Relaxed structures: amorphous Sn52In37Zn11 oxide

A learned potential made each cell by melting and quenching, and DFT then relaxed it at 0 K.

A cell of the glass, with its volume free (In14O65Sn20Zn4), relaxed in r2SCAN+rVV10:
103
Lattice="11.036 0 0 0 11.036 0 0 0 11.036" pbc="T T T"
O 2.877 2.528 0.066
Sn 4.027 4.263 0.144
O 10.615 9.21 0.115
O 4.927 6.22 0.284
O 10.741 6.176 0.411
O 8.577 2.176 0.468
O 2.907 10.328 0.507
O 2.238 7.641 0.59
O 5.803 3.514 0.723
O 0.08 3.362 0.829
Zn 9.436 7.805 0.844
Sn 6.591 1.604 1.028
In 1.245 9.376 1.345
O 7.467 7.677 1.538
In 2.788 1.078 1.572
O 7.479 10.98 1.645
In 10.207 1.613 1.728
Sn 7.284 4.52 1.677
In 6.276 9.442 1.842
O 3.203 4.931 1.855
In 3.709 7.013 1.875
O 0.813 0.335 2.06
O 4.864 1.299 2.078
Sn 10.825 4.887 2.066
O 8.957 5.42 2.428
O 7.347 2.794 2.66
O 9.808 8.058 2.777
O 4.86 8.436 2.884
O 6.513 5.662 3.129
O 10.407 3.222 3.341
O 1.59 8.567 3.277
O 9.568 0.665 3.412
O 2.182 2.704 3.353
O 0.919 5.736 3.439
O 3.145 0.108 3.503
Sn 8.043 7.081 3.526
Zn 9.225 9.873 3.462
Sn 2.981 4.558 3.786
O 3.755 6.389 3.96
Sn 4.449 1.508 4.108
O 4.707 3.531 4.096
O 7.476 9.105 4.099
In 8.202 1.847 4.331
Sn 0.163 7.51 4.37
In 1.437 10.499 4.374
O 6.305 0.907 4.576
Sn 0.7 2.862 4.783
Sn 4.9 7.784 4.828
O 10.705 9.475 4.84
In 6.222 4.636 4.994
O 9.333 6.826 5.076
O 7.954 3.589 5.418
O 6.622 6.808 5.35
O 2.079 4.18 5.538
O 4.966 9.673 5.483
O 0.782 1.15 5.787
Sn 6.843 10.415 5.795
O 8.54 0.389 5.953
O 3.722 1.433 5.961
O 1.15 6.976 6.101
O 2.277 9.7 6.186
O 10.635 3.741 6.281
Zn 9.901 10.154 6.423
O 4.09 7.065 6.513
O 5.49 4.246 6.896
Sn 3.88 10.749 6.941
In 8.054 7.351 6.978
Sn 8.873 3.721 7.196
In 1.087 5.059 7.165
Sn 2.395 8.036 7.326
O 7.07 9.164 7.338
O 5.734 0.411 7.531
O 9.758 8.451 7.452
O 8.408 5.512 7.796
Sn 1.099 1.225 7.858
Sn 4.693 5.71 7.996
O 10.862 10.769 7.964
O 7.752 2.375 8.124
O 1.604 3.173 8.194
O 3.885 9.159 8.287
In 5.668 2.44 8.367
O 2.735 6.264 8.417
O 2.826 0.54 8.491
O 6.168 6.815 8.666
O 0.118 5.98 8.755
O 9.927 3.568 9.076
O 1.259 8.514 9.061
Sn 10.112 9.262 9.218
In 6.58 10.276 9.178
O 4.607 4.068 9.255
O 8.623 10.63 9.515
In 9.122 1.613 9.594
In 9.358 5.546 9.727
Zn 2.953 9.971 9.753
O 0.294 1.395 9.851
O 8.66 7.646 9.964
O 6.078 1.151 10.124
Sn 1.37 6.702 10.13
Sn 1.149 3.184 10.178
O 2.129 4.903 10.527
Sn 6.646 7.121 10.593
O 5.953 9.021 10.736
O 7.645 5.329 10.917

A cell of the glass, with its volume free (In14O63Sn19Zn4), relaxed in r2SCAN+rVV10:
100
Lattice="10.89 0 0 0 10.89 0 0 0 10.89" pbc="T T T"
Zn 8.894 2.652 0.018
O 10.756 3.445 0.069
O 6.88 2.565 0.341
O 1.89 7.242 0.455
Zn 8.958 10.83 0.6
O 1.822 1.554 1.078
Sn 3.483 8.418 1.11
O 7.233 9.85 1.127
O 4.378 0.073 1.229
O 7.596 7.059 1.21
O 10.359 6.026 1.262
O 10.16 9.36 1.396
O 1.927 4.304 1.574
O 9.283 1.58 1.758
Sn 5.377 2.943 1.785
O 4.804 4.847 1.761
Sn 8.482 5.338 1.82
O 2.138 9.639 1.929
Sn 1.395 6.095 2.047
In 0.356 2.785 2.083
O 5.051 8.592 2.429
In 8.328 8.518 2.513
Sn 2.833 0.667 2.559
O 7.041 4.096 2.64
Sn 5.871 10.493 2.579
O 3.098 7.036 2.742
O 6.484 1.516 2.882
O 9.602 3.961 2.866
O 3.888 2.362 3.076
In 0.618 9.259 3.294
Sn 8.308 2.432 3.354
O 0.494 7.082 3.484
O 1.1 0.38 3.622
O 8.323 6.392 3.707
O 7.231 9.778 3.863
O 4.131 10.547 3.874
O 1.163 3.017 4.073
Sn 4.004 8.123 4.187
O 9.643 8.787 4.209
In 6.527 5.069 4.545
O 9.419 1.226 4.558
Zn 3.094 3.228 4.692
O 5.486 6.822 4.748
Sn 9.94 6.768 4.826
O 2.084 8.796 4.951
O 7.555 3.265 5.053
Sn 0.492 1.496 5.197
In 8.629 10.301 5.355
O 4.823 4.027 5.607
O 10.791 5.19 5.594
O 2.597 1.527 5.812
O 4.709 8.852 5.902
In 3.905 10.794 5.995
O 10.868 10.56 6.182
O 5.886 0.464 6.446
In 6.238 2.487 6.383
O 7.156 5.762 6.551
O 10.38 7.709 6.598
Sn 6.088 7.536 6.674
O 7.682 8.832 6.696
O 2.316 4.288 6.771
Sn 1.147 9.004 6.798
O 0.146 2.162 7.13
O 8.444 0.437 7.24
Sn 0.739 5.531 7.334
Zn 2.17 2.379 7.515
Sn 4.123 4.659 7.601
O 4.525 6.589 7.564
O 2.764 9.952 7.56
O 1.812 7.292 7.713
O 4.6 2.699 7.88
Sn 6.798 10.436 8.071
Sn 10.222 0.666 8.187
O 7.402 2.981 8.153
O 9.629 5.318 8.2
In 9.137 8.116 8.288
Sn 7.687 5.026 8.41
O 5.592 8.852 8.383
In 3.583 8.225 8.6
O 0.061 9.687 8.653
O 7.444 6.968 8.902
O 2.071 1.66 9.235
O 5.863 4.704 9.241
O 1.008 4.837 9.15
O 5.593 0.579 9.352
O 8.066 9.59 9.442
Sn 5.86 2.592 9.53
O 3.347 4.804 9.481
O 10.311 7.352 9.806
O 9.467 1.053 9.945
In 3.516 0.554 10.208
Sn 10.325 5.357 10.211
O 2.791 9.419 10.24
In 2.051 3.365 10.497
In 6.814 8.246 10.498
O 8.417 4.729 10.649
O 4.759 7.583 10.627
In 0.584 8.839 10.659
In 4.698 5.506 10.804
O 4.268 2.586 10.881

A cell of the glass, with its volume free (In14O65Sn20Zn4), relaxed in r2SCAN+rVV10:
103
Lattice="10.9179 0 0 0 10.9179 0 0 0 10.9179" pbc="T T T"
Sn 1.936 9.037 0.302
In 3.065 3.426 0.37
O 0.46 7.617 0.403
O 8.864 9.699 0.499
O 4.82 4.503 0.722
In 10.115 0.501 0.788
O 3.633 10.073 0.833
O 6.784 2.199 1.246
Sn 8.948 4.818 1.18
O 6.228 10.474 1.179
O 3.858 1.668 1.272
Sn 1.025 5.793 1.349
O 3.943 7.415 1.645
Sn 9.205 8.093 1.578
In 5.754 8.505 1.615
O 0.971 1.128 1.894
O 1.751 4.025 1.96
Sn 2.723 0.266 2.247
Sn 5.869 3.704 2.233
O 10.009 6.297 2.333
O 1.905 9.251 2.375
O 9.698 3.527 2.505
O 7.355 5.055 2.494
O 7.465 7.686 2.497
In 6.99 0.666 2.775
O 9.241 0.916 2.881
O 10.226 8.969 3.072
In 0.719 2.742 3.153
O 1.689 6.488 3.171
Sn 3.203 7.948 3.427
O 4.34 3.659 3.496
O 4.927 8.989 3.602
O 6.887 2.686 3.786
O 7.677 9.923 4.006
O 3.094 0.365 4.138
Sn 8.783 2.772 4.196
In 7.262 6.394 4.184
In 10.874 7.43 4.348
O 5.619 0.597 4.379
Sn 9.612 10.446 4.422
In 2.803 4.884 4.544
O 4.078 6.536 4.578
O 2.145 2.953 4.738
In 4.24 2.06 4.898
O 10.589 3.36 4.926
O 0.558 0.262 4.991
O 2.012 8.454 5.051
Sn 6.027 9.759 5.248
O 6.132 5.043 5.395
O 8.986 1.191 5.507
O 8.979 6.6 5.466
O 0.635 6.01 5.718
O 8.368 3.977 5.827
O 6.484 7.742 5.75
O 10.047 8.961 5.756
Sn 2.311 10.359 5.774
In 0.631 1.998 6.295
Sn 9.989 4.969 6.497
Sn 5.004 6.283 6.461
O 4.344 9.998 6.463
O 4.59 3.221 6.632
O 2.538 1.209 6.726
O 3.076 5.389 6.713
O 7.6 9.96 6.751
O 6.482 1.584 6.851
Sn 6.637 3.58 6.86
Sn 8.589 8.164 6.937
In 1.999 7.288 6.966
Sn 8.261 0.888 7.433
O 0.227 3.682 7.616
O 1.903 9.39 7.577
O 4.103 7.545 7.665
O 10.399 0.917 7.853
O 6.098 5.243 8.063
In 3.947 1.957 8.166
O 8.249 2.92 8.234
O 9.14 5.852 8.195
Zn 2.007 4.596 8.31
Sn 3.995 9.389 8.447
O 1.068 6.279 8.487
O 7.39 7.908 8.522
O 10.064 8.473 8.47
Zn 0.245 10.14 8.557
Zn 10.231 2.679 9.034
O 3.436 0.237 9.266
O 2.62 3.115 9.293
O 8.034 0.394 9.358
Sn 7.284 6.147 9.477
Sn 10.433 6.772 9.565
O 5.604 9.762 9.598
O 5.442 2.04 9.715
Zn 7.558 9.502 9.774
O 3.052 8.161 9.866
In 7.501 2.342 10.18
O 0.677 10.383 10.491
O 7.663 4.483 10.586
O 6.03 7.113 10.735
Sn 4.921 0.41 10.761
O 9.619 2.284 10.786
O 2.362 5.472 10.784
In 4.144 6.409 10.751
O 8.775 6.899 10.828
O 10.604 5.034 10.877
